Relaxed structures from a DFT study of a Si dangling bond (backed by two Si and one O) near the interface of HfO2/SiO2 on Si(001)

They can include metastable forms and reference structures, such as a clean host or a free molecule. Learned potentials proposed many of the starting structures, and made any amorphous part.

A reaction's end (FH5Hf33O130Si122), relaxed in r2SCAN:
291
Lattice="10.8885 0 0 0 10.8885 0 1.0762 -0.3654 37.9438" pbc="T T T"
O 2.861 2.71 0.125
O 8.324 8.092 0.18
Si 9.466 9.249 0.247
Si 4.039 3.836 0.272
Si 1.596 1.715 0.398
Si 2.007 7.027 0.356
Si 4.108 9.366 0.398
Si 7.515 1.778 0.548
Si 7.204 6.952 0.478
Si 9.186 3.557 0.585
Si 0.246 8.125 1.523
Si 2.828 0.03 1.591
Si 5.678 2.758 1.634
Si 8.486 -0.001 1.695
Si 3.031 5.442 1.702
Si 5.636 8.174 1.725
Si 0.104 2.742 1.836
Si 8.31 5.362 1.777
Si 4.275 1.353 2.955
Si 9.788 6.769 2.976
Si 1.534 9.507 2.979
Si 7.038 9.55 3.027
Si 1.565 4.134 3.051
Si 6.93 4.079 3.141
Si 4.346 6.781 3.111
Si 9.787 1.27 3.175
Si 8.406 8.14 4.348
Si 5.631 0.001 4.363
Si 2.931 2.712 4.356
Si 8.35 2.679 4.423
Si 0.215 5.462 4.42
Si 2.914 8.164 4.369
Si 5.647 5.441 4.516
Si 0.258 10.81 4.475
Si 4.289 9.517 5.745
Si 1.61 1.345 5.769
Si 6.982 1.334 5.765
Si 4.252 4.054 5.784
Si 9.736 4.062 5.756
Si 1.568 6.816 5.762
Si 7.061 6.809 5.786
Si 9.736 9.468 5.777
Si 2.954 -0.009 7.141
Si 8.36 -0.037 7.097
Si 0.215 2.698 7.114
Si 5.635 2.7 7.121
Si 2.907 5.442 7.117
Si 8.394 5.418 7.144
Si 0.205 8.125 7.145
Si 5.664 8.163 7.12
Si 9.72 1.324 8.456
Si 4.314 1.351 8.512
Si 1.559 4.084 8.478
Si 7 4.05 8.478
Si 4.293 6.781 8.472
Si 9.743 6.771 8.523
Si 1.575 9.492 8.474
Si 7.028 9.514 8.494
Si 11.059 -0.067 9.804
Si 8.347 2.669 9.829
Si 2.949 2.753 9.827
Si 5.644 5.414 9.838
Si 2.954 8.152 9.841
Si 5.691 -0.007 9.858
Si 11.097 5.41 9.877
Si 8.365 8.136 9.867
Si 1.561 1.328 11.052
Si 9.677 4.043 11.18
Si 1.585 6.798 11.204
Si 6.974 6.778 11.21
Si 4.35 9.509 11.194
Si 9.719 9.487 11.248
Si 7.031 1.325 11.273
Si 4.314 4.083 11.257
Si 2.96 0.052 12.409
Si 11.046 2.59 12.404
Si 5.672 2.701 12.635
Si 8.316 5.409 12.557
Si 2.974 5.509 12.597
Si 11.12 8.139 12.585
Si 5.675 8.152 12.627
Si 8.339 -0.091 12.667
Si 1.56 3.965 13.636
Si 1.683 9.577 13.78
Si 4.297 1.283 13.919
Si 9.782 1.256 13.919
Si 9.718 6.747 13.906
Si 6.988 4.08 14.026
Si 4.247 6.919 14.072
Si 7.029 9.437 14.138
Si 10.888 5.016 14.951
Si 2.649 2.499 15.051
Si 0.573 0.167 15.193
Si 8.675 2.868 15.167
Si 5.153 10.397 15.231
Si 5.849 5.752 15.313
Si 3.323 8.812 15.28
Si 8.265 7.803 15.467
O 1.571 1.399 15.589
O 9.82 3.969 15.634
F 0.603 7.751 15.72
O 7.076 6.729 15.776
H 0.753 6.835 15.982
H 0.846 5.528 16.091
O 3.05 3.347 16.382
O 8.154 2.128 16.528
H 5.446 -0.036 16.62
O 11.248 10.307 16.636
O 5.092 5.429 16.721
O 2.643 8.806 16.807
O 8.921 8.101 16.955
Si 1.328 9.404 17.598
O 6.474 3.57 17.844
Si 2.595 3.388 17.937
Si 7.853 2.735 18
O 10.103 5.954 17.955
O 1.074 3.988 18.067
Si 5.311 4.66 18.116
Si 9.82 7.541 18.2
O 11.25 8.296 18.293
O 2.689 1.902 18.541
O 9.215 3.52 18.451
O 3.826 4.215 18.626
Si 10.508 4.519 18.627
O 1.951 10.284 18.804
O 7.437 1.569 19.013
O 5.951 5.572 19.291
Si 2.086 0.814 19.559
O 9.017 7.743 19.627
O 0.599 1.376 19.928
O 6.689 10.108 19.99
O 10.71 4.759 20.202
Si 7.554 0.581 20.271
O 9.158 0.307 20.416
Si 6.387 5.209 20.811
O 2.972 0.659 20.896
Si 10.405 1.082 21.064
O 7.833 4.557 21.089
Si 9.206 8.014 21.22
Hf 6.006 8.835 21.313
O 5.284 4.179 21.445
O 6.381 6.687 21.502
O 10.367 8.986 21.584
O 7.115 1.224 21.677
O 3.261 5.791 21.663
Hf 9.724 4.498 21.829
O 10.027 2.453 21.922
O 4.153 8.266 21.884
O 7.863 8.591 22.047
O 9.333 6.608 22.081
O 1.554 7.728 22.146
O 2.847 3.182 22.191
Si 3.891 4.4 22.203
O 11.047 0.313 22.34
Si 3.018 7.218 22.368
O 5.404 10.306 22.583
Hf 3.157 1.072 22.815
O 11.298 4.847 23.145
Hf 0.695 9.264 23.121
Hf 7.585 6.663 23.326
O 2.588 9.987 23.289
Hf 6.585 0.874 23.556
O 4.915 1.994 23.598
O 1.588 1.842 23.746
O 6.473 5.038 23.819
O 3.842 4.64 23.858
O 8.863 4.89 23.948
Hf 10.435 1.567 23.967
O 8.41 2.008 24.025
O 3.348 7.241 24.044
O 5.885 7.644 24.036
Hf 4.441 9.22 24.123
Hf 1.848 3.858 24.178
Hf 10.43 6.059 24.732
O 11.463 7.855 24.655
O 10.634 10.624 24.732
O 8.729 7.474 24.787
O 6.221 10.168 24.901
Hf 7.507 3.635 25.014
Hf 5.046 5.955 24.986
O 3.72 0.367 25.058
O 10.998 3.106 25.262
O 1.381 5.509 25.469
O 6.584 1.693 25.564
Hf 4.549 2.227 25.738
O 2.721 3.036 25.901
O 5.593 4.04 25.929
Hf 2.158 7.343 26.006
O 3.719 8.798 26.028
O 6.702 6.293 26.326
O 3.761 6.049 26.506
O 8.603 9.787 26.525
O 9.789 6.014 26.607
Hf 6.818 -0.229 26.766
O 1.456 0.796 26.843
Hf 8.298 7.605 26.784
Hf 10.522 10.44 26.786
O 7.999 3.777 26.907
O 1.28 9.139 26.866
Hf 3.02 10.495 26.904
O 9.924 1.472 27.029
Hf 0.938 2.734 27.155
O 4.694 0.901 27.358
O 6.496 8.828 27.559
Hf 6.509 4.93 27.89
O 9.972 7.96 28.022
O 1.946 6.924 28.068
O 7.27 1.145 28.199
O 10.39 3.93 28.202
O 2.24 3.808 28.317
Hf 8.877 2.511 28.377
O 4.906 3.671 28.44
Hf 3.374 5.489 28.487
O 8.022 6.187 28.548
Hf 9.953 5.87 28.749
O 5.222 6.397 28.846
O 2.77 9.738 28.864
O 10.62 10.351 28.869
Hf 0.832 8.527 28.974
Hf 5.599 1.891 29.205
O 0.925 1.882 29.342
O 7.297 3.483 29.403
Hf 5.763 8.337 29.387
O 5.41 10.494 29.659
O 3.728 1.519 29.895
O 11.07 6.948 30.11
Hf 2.357 2.982 30.195
O 9.28 1.896 30.271
O 2.909 5.124 30.375
O 7.377 8.206 30.366
Hf 3.606 10.374 30.518
Hf 10.899 0.504 30.58
O 9.533 4.678 30.737
O 4.4 8.48 30.886
O 0.917 9.373 30.882
O 5.849 2.513 31.236
Hf 7.927 3.255 31.392
O 1.941 0.868 31.599
O 1.053 3.7 31.646
Si 7.706 8.411 31.934
Si 10.573 4.514 31.954
O 3.499 3.389 32.066
O 7.067 4.938 32.068
Hf 11.16 7.877 32.133
O 9.168 7.851 32.197
O 9.877 0.099 32.268
O 2.39 7.222 32.253
O 7.457 9.96 32.299
Si 4.827 2.606 32.508
Hf 2.511 5.194 32.451
O 7.805 1.714 32.621
O 11.231 5.824 32.619
O 3.204 9.844 32.694
O 6.497 7.598 32.756
Si 8.404 0.252 32.911
O 4.254 1.122 32.877
O 4.719 5.951 32.936
Si 2.74 0.482 32.986
Hf 4.05 7.96 32.955
O 9.756 3.597 33.056
Si 6.368 5.945 33.086
O 5.436 3.318 33.843
O 11.19 8.723 33.926
O 1.915 0.779 34.306
O 2.433 5.198 34.412
O 8.257 0.065 34.533
O 7.177 5.836 34.5
Si 9.976 3.438 34.718
O 3.408 7.617 34.811
O 11.501 2.884 35.059
O 8.781 2.509 35.246
O 9.249 7.463 35.233
O 3.48 2.536 35.321
O 9.631 4.912 35.273
Si 1.948 1.956 35.433
Si 5.107 2.793 35.368
Si 2.434 6.45 35.432
Si 10.747 8.134 35.354
Si 7.805 1.238 35.547
O 6.192 1.565 35.511
Si 8.477 6.056 35.463
O 11.815 6.976 35.721
O 5.435 3.796 36.613
O 10.799 9.215 36.597
O 1.855 1.261 36.895
O 2.86 5.873 36.893
O 8.153 0.77 37.044
O 7.855 5.983 36.962
H 5.835 9.572 37.132
H 10.748 3.616 37.201
O 4.103 7.864 37.866

A reaction's end (FH5Hf33O130Si122), relaxed in r2SCAN:
291
Lattice="10.8885 0 0 0 10.8885 0 1.0762 -0.3654 37.9438" pbc="T T T"
O 2.865 2.726 0.129
O 8.328 8.109 0.182
Si 9.472 9.265 0.244
Si 4.045 3.851 0.27
Si 1.602 1.73 0.402
Si 2.015 7.044 0.358
Si 4.114 9.384 0.399
Si 7.21 6.967 0.478
Si 7.523 1.794 0.55
Si 9.194 3.576 0.587
Si 0.254 8.145 1.524
Si 2.838 0.048 1.596
Si 5.687 2.778 1.636
Si 8.497 0.017 1.697
Si 3.041 5.46 1.703
Si 5.644 8.193 1.726
Si 0.113 2.762 1.839
Si 8.319 5.381 1.779
Si 4.283 1.374 2.958
Si 9.796 6.791 2.979
Si 1.541 9.527 2.982
Si 7.046 9.57 3.029
Si 6.939 4.1 3.143
Si 1.574 4.155 3.054
Si 4.354 6.801 3.112
Si 9.795 1.291 3.178
Si 5.641 0.024 4.367
Si 2.941 2.735 4.36
Si 8.361 2.702 4.426
Si 0.227 5.487 4.423
Si 2.924 8.186 4.371
Si 8.416 8.163 4.352
Si 5.657 5.464 4.519
Si 0.269 10.833 4.478
Si 4.298 9.539 5.748
Si 1.619 1.369 5.774
Si 6.993 1.359 5.768
Si 4.263 4.077 5.787
Si 9.747 4.088 5.76
Si 1.58 6.841 5.768
Si 7.07 6.833 5.79
Si 9.746 9.494 5.781
Si 2.964 0.014 7.146
Si 8.373 -0.008 7.101
Si 0.227 2.725 7.119
Si 5.648 2.726 7.125
Si 8.406 5.447 7.149
Si 2.921 5.467 7.122
Si 0.217 8.154 7.149
Si 5.674 8.188 7.125
Si 4.327 1.375 8.513
Si 9.728 1.358 8.463
Si 1.575 4.11 8.482
Si 7.012 4.079 8.483
Si 4.305 6.805 8.48
Si 9.756 6.804 8.526
Si 1.582 9.523 8.485
Si 7.038 9.543 8.495
Si 11.068 -0.026 9.814
Si 8.357 2.702 9.841
Si 2.97 2.78 9.829
Si 5.662 5.442 9.847
Si 2.962 8.177 9.848
Si 5.704 0.021 9.863
Si 11.109 5.439 9.876
Si 8.379 8.174 9.87
Si 1.577 1.369 11.061
Si 9.694 4.078 11.187
Si 1.596 6.817 11.21
Si 6.997 6.812 11.214
Si 4.364 9.532 11.195
Si 7.038 1.356 11.282
Si 4.336 4.102 11.264
Si 9.719 9.537 11.258
Si 2.976 0.08 12.404
Si 11.071 2.641 12.415
Si 2.984 5.512 12.593
Si 8.343 5.453 12.568
Si 5.69 8.176 12.63
Si 11.12 8.174 12.571
Si 8.341 -0.04 12.693
Si 5.692 2.727 12.66
Si 1.557 4.017 13.681
Si 1.677 9.6 13.752
Si 4.291 1.308 13.934
Si 9.801 1.322 13.925
Si 9.724 6.827 13.917
Si 7.028 4.119 14.04
Si 4.261 6.914 14.05
Si 7.012 9.48 14.154
Si 10.951 5.18 14.996
Si 2.634 2.51 15.072
Si 0.568 0.177 15.17
Si 8.759 2.973 15.189
Si 3.284 8.765 15.231
Si 5.102 10.393 15.242
Si 5.856 5.766 15.318
Si 8.246 7.849 15.468
O 1.577 1.385 15.613
O 9.889 4.101 15.657
O 7.065 6.768 15.775
F 0.972 5.909 16.1
O 3.049 3.34 16.405
O 8.226 2.192 16.521
H 5.38 -0.062 16.643
O 11.208 10.244 16.571
O 5.108 5.424 16.727
O 2.512 8.667 16.706
O 8.921 8.107 16.949
Si 1.292 9.361 17.549
O 6.489 3.556 17.842
Si 7.876 2.733 18.008
Si 2.589 3.382 17.958
O 10.016 5.92 17.999
O 1.069 3.971 18.102
Si 5.318 4.636 18.115
Si 9.791 7.511 18.198
O 11.229 8.25 18.239
O 9.232 3.49 18.509
O 2.688 1.892 18.554
O 3.835 4.2 18.635
Si 10.509 4.513 18.659
O 1.967 10.262 18.712
O 7.45 1.538 18.979
H 5.082 8.454 19.127
O 5.954 5.547 19.295
H 5.072 7.73 19.346
Si 2.077 0.771 19.53
O 8.999 7.761 19.623
O 0.58 1.303 19.895
O 6.68 10.119 19.988
O 10.726 4.771 20.23
Si 7.543 0.586 20.268
O 9.138 0.291 20.442
Si 6.381 5.178 20.819
O 2.946 0.595 20.875
Si 10.404 1.058 21.061
O 7.826 4.529 21.092
Si 9.181 8.004 21.221
Hf 5.977 8.807 21.267
O 5.274 4.148 21.441
O 6.359 6.658 21.506
O 10.345 8.968 21.601
O 7.085 1.253 21.656
O 3.262 5.772 21.666
Hf 9.718 4.482 21.837
O 10.043 2.437 21.909
O 4.148 8.247 21.956
O 7.827 8.574 22.031
O 9.306 6.593 22.073
O 2.833 3.155 22.169
Si 3.88 4.369 22.197
O 1.546 7.706 22.15
O 11.054 0.295 22.337
Si 3.004 7.187 22.392
O 5.392 10.29 22.558
Hf 3.14 1.041 22.795
Hf 0.684 9.243 23.128
O 11.291 4.835 23.151
Hf 7.567 6.646 23.33
O 2.572 9.968 23.293
Hf 6.568 0.858 23.53
O 4.894 1.969 23.58
O 1.586 1.824 23.747
O 6.465 5.013 23.819
O 3.833 4.603 23.854
O 8.855 4.873 23.948
Hf 10.431 1.548 23.963
O 8.407 1.989 24.011
O 3.328 7.196 24.064
O 5.874 7.611 24.061
Hf 4.442 9.191 24.106
Hf 1.837 3.837 24.181
Hf 10.421 6.041 24.739
O 11.454 7.833 24.661
O 10.626 10.605 24.731
O 8.719 7.457 24.787
O 6.215 10.15 24.881
Hf 7.5 3.612 25.012
Hf 5.034 5.923 24.992
O 3.711 0.349 25.052
O 10.989 3.083 25.261
O 6.572 1.674 25.541
O 1.368 5.485 25.479
Hf 4.534 2.204 25.72
O 2.71 3.019 25.906
O 5.583 4.014 25.932
Hf 2.152 7.322 26.01
O 3.708 8.78 26.017
O 6.694 6.271 26.331
O 3.754 6.026 26.515
O 8.595 9.771 26.52
O 9.774 5.997 26.611
Hf 6.81 -0.242 26.747
O 1.447 0.778 26.844
Hf 8.288 7.589 26.783
Hf 10.514 10.422 26.787
O 7.989 3.757 26.906
O 1.273 9.122 26.866
Hf 3.014 10.477 26.893
O 9.917 1.454 27.029
Hf 0.933 2.718 27.158
O 4.684 0.891 27.349
O 6.484 8.82 27.553
Hf 6.503 4.915 27.896
O 9.966 7.947 28.018
O 1.942 6.909 28.074
O 7.258 1.132 28.186
O 10.381 3.914 28.203
O 2.231 3.796 28.322
Hf 8.868 2.494 28.374
O 4.897 3.668 28.456
Hf 3.372 5.475 28.495
O 8.015 6.173 28.555
Hf 9.946 5.856 28.75
O 5.218 6.39 28.851
O 2.767 9.723 28.858
O 10.612 10.336 28.871
Hf 0.828 8.514 28.972
Hf 5.59 1.876 29.201
O 0.919 1.868 29.346
O 7.292 3.467 29.403
Hf 5.757 8.332 29.385
O 5.4 10.488 29.66
O 3.719 1.508 29.895
O 11.061 6.939 30.111
Hf 2.35 2.971 30.2
O 9.271 1.879 30.27
O 2.899 5.114 30.383
O 7.373 8.21 30.364
Hf 3.593 10.363 30.515
Hf 10.892 0.491 30.581
O 9.531 4.665 30.739
O 4.395 8.472 30.885
O 0.92 9.363 30.88
O 5.845 2.498 31.236
Hf 7.922 3.243 31.391
O 1.937 0.859 31.603
O 1.049 3.688 31.653
Si 7.704 8.405 31.933
Si 10.57 4.504 31.957
O 3.497 3.38 32.069
O 7.065 4.926 32.071
Hf 11.159 7.868 32.131
O 9.166 7.845 32.195
O 9.875 0.09 32.272
O 2.388 7.211 32.255
O 7.455 9.952 32.309
Si 4.825 2.595 32.509
Hf 2.508 5.184 32.457
O 7.804 1.707 32.627
O 11.228 5.815 32.62
O 3.2 9.836 32.696
O 6.495 7.589 32.75
Si 8.403 0.245 32.917
O 4.252 1.114 32.884
O 4.718 5.943 32.941
Si 2.738 0.474 32.99
Hf 4.049 7.953 32.951
O 9.753 3.592 33.062
Si 6.368 5.937 33.087
O 5.437 3.311 33.842
O 11.191 8.718 33.923
O 1.917 0.776 34.312
O 2.43 5.197 34.42
O 8.258 0.064 34.541
O 7.18 5.834 34.501
Si 9.975 3.437 34.721
O 3.408 7.618 34.811
O 11.501 2.882 35.064
O 9.251 7.465 35.235
O 3.481 2.537 35.324
O 8.78 2.51 35.253
O 9.632 4.912 35.276
Si 1.949 1.956 35.435
Si 5.108 2.793 35.369
Si 2.435 6.453 35.435
Si 10.749 8.137 35.353
O 6.192 1.565 35.519
Si 8.479 6.058 35.464
Si 7.806 1.239 35.552
O 11.816 6.98 35.728
O 5.438 3.803 36.609
O 10.802 9.224 36.592
O 1.859 1.267 36.902
O 2.866 5.885 36.899
O 7.859 5.992 36.965
O 8.155 0.777 37.052
H 5.841 9.59 37.133
H 10.761 3.636 37.205
O 4.109 7.882 37.867

A reaction's end (FH5Hf33O130Si122), relaxed in HSE06:
291
Lattice="10.8885 0 0 0 10.8885 0 1.0762 -0.3654 37.9438" pbc="T T T"
O 2.862 2.697 0.156
O 8.326 8.086 0.213
Si 4.037 3.823 0.29
Si 9.467 9.24 0.265
Si 1.6 1.702 0.418
Si 2.008 7.028 0.368
Si 4.108 9.364 0.422
Si 7.204 6.949 0.497
Si 7.511 1.772 0.573
Si 9.178 3.545 0.618
Si 0.246 8.118 1.539
Si 2.829 0.024 1.615
Si 8.484 -0.012 1.709
Si 5.675 2.751 1.656
Si 3.028 5.435 1.71
Si 5.635 8.167 1.742
Si 8.306 5.357 1.796
Si 0.104 2.73 1.85
Si 4.273 1.348 2.973
Si 9.788 6.763 2.987
Si 1.531 9.501 2.993
Si 7.037 9.543 3.04
Si 1.563 4.128 3.059
Si 4.343 6.771 3.12
Si 9.785 1.26 3.186
Si 6.926 4.074 3.155
Si 5.631 -0.005 4.372
Si 2.928 2.709 4.364
Si 8.35 2.672 4.426
Si 0.214 5.455 4.425
Si 8.406 8.133 4.356
Si 2.913 8.157 4.375
Si 5.643 5.435 4.527
Si 0.257 10.802 4.485
Si 4.288 9.511 5.748
Si 1.608 1.341 5.773
Si 6.981 1.329 5.768
Si 4.248 4.048 5.79
Si 9.734 4.056 5.757
Si 1.567 6.81 5.764
Si 7.06 6.804 5.79
Si 9.735 9.461 5.782
Si 2.953 -0.014 7.14
Si 8.359 -0.041 7.096
Si 0.213 2.693 7.112
Si 5.634 2.694 7.12
Si 2.905 5.438 7.117
Si 8.393 5.412 7.142
Si 0.204 8.118 7.144
Si 5.663 8.158 7.119
Si 4.313 1.347 8.508
Si 9.718 1.321 8.451
Si 6.999 4.045 8.473
Si 1.557 4.08 8.473
Si 4.292 6.777 8.466
Si 9.743 6.766 8.518
Si 1.575 9.488 8.468
Si 7.027 9.51 8.488
Si 11.057 -0.071 9.792
Si 5.691 -0.011 9.849
Si 8.346 2.665 9.821
Si 2.947 2.751 9.817
Si 5.643 5.41 9.827
Si 2.955 8.15 9.832
Si 11.097 5.405 9.869
Si 8.364 8.132 9.856
Si 1.559 1.324 11.037
Si 9.676 4.04 11.168
Si 4.311 4.081 11.243
Si 1.586 6.795 11.19
Si 6.972 6.775 11.195
Si 4.35 9.506 11.183
Si 9.718 9.484 11.233
Si 7.029 1.321 11.262
Si 2.96 0.051 12.389
Si 11.045 2.585 12.386
Si 8.315 5.409 12.538
Si 8.338 -0.096 12.649
Si 5.669 2.699 12.616
Si 2.975 5.509 12.58
Si 5.676 8.148 12.611
Si 11.119 8.136 12.563
Si 1.559 3.964 13.612
Si 1.684 9.575 13.754
Si 4.294 1.282 13.898
Si 9.779 1.252 13.898
Si 9.717 6.749 13.884
Si 6.986 4.08 14
Si 4.251 6.917 14.054
Si 7.03 9.43 14.116
Si 10.88 5.012 14.921
Si 2.645 2.499 15.028
Si 8.667 2.865 15.139
Si 0.574 0.165 15.162
Si 3.324 8.812 15.249
Si 5.153 10.393 15.198
Si 5.855 5.75 15.293
Si 8.266 7.801 15.449
O 1.566 1.399 15.549
O 9.808 3.967 15.589
O 7.079 6.728 15.748
F 0.623 7.737 15.673
H 0.756 6.835 15.953
H 0.825 5.503 16.075
O 3.034 3.339 16.365
O 8.148 2.135 16.504
H 5.447 -0.046 16.588
O 11.257 10.308 16.605
O 5.11 5.419 16.704
O 2.649 8.813 16.777
O 8.924 8.093 16.937
Si 1.338 9.412 17.567
O 6.476 3.562 17.841
Si 2.59 3.392 17.92
Si 7.859 2.735 17.979
O 10.114 5.963 17.955
O 1.076 4.002 18.06
Si 5.316 4.654 18.101
Si 9.829 7.548 18.183
O 11.258 8.304 18.257
O 9.217 3.531 18.417
O 2.672 1.913 18.536
O 3.828 4.213 18.597
Si 10.508 4.524 18.616
O 1.959 10.291 18.773
O 7.462 1.567 18.995
O 5.947 5.561 19.283
Si 2.077 0.814 19.543
O 9.04 7.762 19.614
O 0.585 1.351 19.917
O 6.681 10.117 19.976
O 10.691 4.744 20.192
Si 7.549 0.585 20.26
O 9.147 0.303 20.427
Si 6.375 5.209 20.805
O 2.959 0.668 20.88
Si 10.399 1.076 21.061
O 7.816 4.562 21.098
Si 9.205 8.011 21.212
Hf 6 8.834 21.291
O 5.268 4.191 21.444
O 6.366 6.688 21.491
O 10.354 8.978 21.614
O 7.098 1.229 21.659
O 3.25 5.802 21.672
Hf 9.713 4.496 21.824
O 10.026 2.448 21.914
O 4.156 8.27 21.884
O 7.853 8.578 22.023
O 9.321 6.602 22.063
O 1.559 7.746 22.148
O 2.842 3.196 22.195
Si 3.882 4.413 22.207
O 11.042 0.313 22.338
Si 3.018 7.231 22.372
O 5.425 10.29 22.581
Hf 3.139 1.081 22.798
O 11.277 4.842 23.148
Hf 0.699 9.273 23.128
Hf 7.575 6.663 23.315
O 2.596 9.999 23.282
Hf 6.581 0.879 23.541
O 4.897 1.977 23.586
O 1.578 1.856 23.731
O 6.469 5.044 23.829
O 3.838 4.649 23.858
O 8.853 4.896 23.942
Hf 10.433 1.578 23.958
O 8.404 2.017 24.019
O 3.348 7.253 24.045
O 5.882 7.64 24.043
Hf 4.445 9.227 24.124
Hf 1.841 3.867 24.181
Hf 10.421 6.066 24.727
O 11.459 7.862 24.658
O 10.638 10.643 24.735
O 8.721 7.466 24.779
O 6.218 10.183 24.902
Hf 7.499 3.642 25.02
Hf 5.045 5.955 24.995
O 3.712 0.368 25.07
O 11 3.102 25.264
O 6.574 1.706 25.542
O 1.372 5.52 25.457
Hf 4.539 2.222 25.722
O 2.713 3.039 25.895
O 5.585 4.042 25.935
Hf 2.155 7.349 26.009
O 3.709 8.807 26.025
O 6.697 6.296 26.335
O 3.752 6.058 26.509
O 8.609 9.791 26.523
O 9.783 6.023 26.604
Hf 6.825 -0.221 26.762
Hf 8.3 7.605 26.782
Hf 10.527 10.454 26.789
O 1.457 0.8 26.857
O 7.985 3.78 26.916
O 1.28 9.147 26.873
Hf 3.02 10.498 26.914
O 9.929 1.482 27.044
Hf 0.935 2.737 27.161
O 4.692 0.919 27.354
O 6.507 8.845 27.567
Hf 6.509 4.94 27.901
O 9.974 7.955 28.022
O 1.941 6.926 28.067
O 7.263 1.16 28.19
O 10.385 3.937 28.205
O 2.24 3.808 28.32
Hf 8.872 2.521 28.384
O 4.909 3.695 28.465
Hf 3.374 5.493 28.491
O 8.024 6.195 28.549
Hf 9.955 5.88 28.745
O 5.214 6.416 28.848
O 2.772 9.739 28.875
O 10.622 10.35 28.868
Hf 0.831 8.532 28.976
Hf 5.596 1.9 29.207
O 0.922 1.889 29.36
O 7.296 3.485 29.414
Hf 5.768 8.353 29.394
O 5.404 10.503 29.652
O 3.729 1.526 29.902
O 11.065 6.954 30.11
Hf 2.357 2.99 30.202
O 9.268 1.888 30.269
O 2.897 5.123 30.375
O 7.375 8.226 30.381
Hf 3.609 10.385 30.526
Hf 10.893 0.503 30.582
O 9.542 4.659 30.766
O 4.415 8.501 30.9
O 0.903 9.374 30.883
O 5.856 2.504 31.249
Hf 7.929 3.255 31.403
O 1.942 0.86 31.605
O 1.068 3.701 31.665
Si 7.716 8.42 31.945
Si 10.587 4.506 31.977
O 3.515 3.403 32.06
O 7.074 4.932 32.094
Hf 11.164 7.876 32.14
O 9.175 7.859 32.197
O 9.882 0.107 32.275
O 2.404 7.227 32.26
O 7.469 9.964 32.322
Si 4.829 2.606 32.514
Hf 2.522 5.201 32.457
O 7.822 1.719 32.635
O 11.247 5.825 32.616
O 3.211 9.851 32.701
O 6.515 7.601 32.766
Si 8.416 0.258 32.926
O 4.245 1.129 32.877
Si 2.738 0.483 32.994
O 4.737 5.967 32.95
Hf 4.06 7.967 32.964
O 9.789 3.598 33.092
Si 6.384 5.952 33.102
O 5.427 3.307 33.857
O 11.184 8.712 33.938
O 1.917 0.784 34.313
O 2.446 5.215 34.416
O 8.271 0.07 34.547
O 7.19 5.845 34.515
Si 9.994 3.435 34.75
O 3.422 7.628 34.82
O 11.516 2.88 35.101
O 3.489 2.517 35.343
O 8.803 2.5 35.268
O 9.631 4.903 35.305
O 9.264 7.452 35.256
Si 5.112 2.779 35.382
Si 2.452 6.462 35.439
Si 10.756 8.129 35.369
O 6.208 1.563 35.516
Si 1.957 1.942 35.456
Si 8.484 6.053 35.485
Si 7.819 1.239 35.563
O 11.834 6.985 35.731
O 5.435 3.773 36.633
O 10.801 9.202 36.617
O 1.871 1.238 36.911
O 2.873 5.887 36.9
O 7.857 5.987 36.98
O 8.152 0.778 37.064
H 10.729 3.598 37.229
H 5.833 9.571 37.157
O 4.099 7.869 37.897
